Trigonal Sb3S4 from first principles

This crystal was built from Sb3Se4 (R-3m; itself a constructed crystal) by replacing Se by S.

Method
We optimised the atoms and lattice with plane-wave r2SCAN+D3(BJ) in VASP, keeping the symmetry. We then ran the hybrid HSE06+D3(BJ) (VASP) on the result. For comparison we relaxed it with rev-vdW-DF2 (VASP).

Computing times, on virtual CPUs of a shared Intel Xeon server
Method | k-points | One run
r2SCAN+D3(BJ) (VASP) | 10×10×10 | 3.4 min on 4 CPUs
rev-vdW-DF2 (VASP) | 10×10×10 | 2.5 min on 2 CPUs
mBEEF (VASP) | 10×10×10 | 4.3 min on 2 CPUs
r2SCAN+D4 (VASP) | 10×10×10 | 3.5 min on 2 CPUs
HSE06+D3(BJ) (VASP) | 8×8×8 | 22 min on 16 CPUs
One run is the wall time to compute the 7-atom cell from scratch, at fixed geometry with those k-points, plus any analysis of its bands, orbitals and charges, which differs between methods. HSE06+D3(BJ) (VASP) takes its exact exchange from every second k-point along each axis.

A machine-learned potential finds that this structure, once disturbed, distorts and gains at least 20 meV per atom. The formation energy's elemental references include the S8 molecule. HSE06+D3(BJ) tends to make a metal's bands too wide and its moments too large, so a GGA is often nearer to measurement. The density of states is a broadened average over interpolated bands, and can be 20% or more from the value at the Fermi level itself.

Structure
data_Sb3S4
_symmetry_space_group_name_H-M 'R-3m'
_symmetry_Int_Tables_number 166
_cell_length_a 4.054
_cell_length_b 4.054
_cell_length_c 35.664
_cell_angle_alpha 90
_cell_angle_beta 90
_cell_angle_gamma 120
loop_
_atom_site_label
_atom_site_fract_x
_atom_site_fract_y
_atom_site_fract_z
S1 0 0 0.1283
S2 0 0 0.2911
Sb1 0 0 0
Sb2 0 0 0.4264

Properties
Formation energy (eV/atom): r2SCAN+D3(BJ) gives −0.191, rev-vdW-DF2 gives −0.262
Volume per atom (Å³): r2SCAN+D3(BJ) gives 24.17, rev-vdW-DF2 gives 24.45
Density of states at E_F (states/eV per atom): r2SCAN+D3(BJ) gives 0.37, HSE06+D3(BJ) gives 0.29, rev-vdW-DF2 gives 0.39

It has no band gap in r2SCAN+D3(BJ), and the states at the Fermi level are mainly Sb p and S p. It has none in HSE06+D3(BJ) either.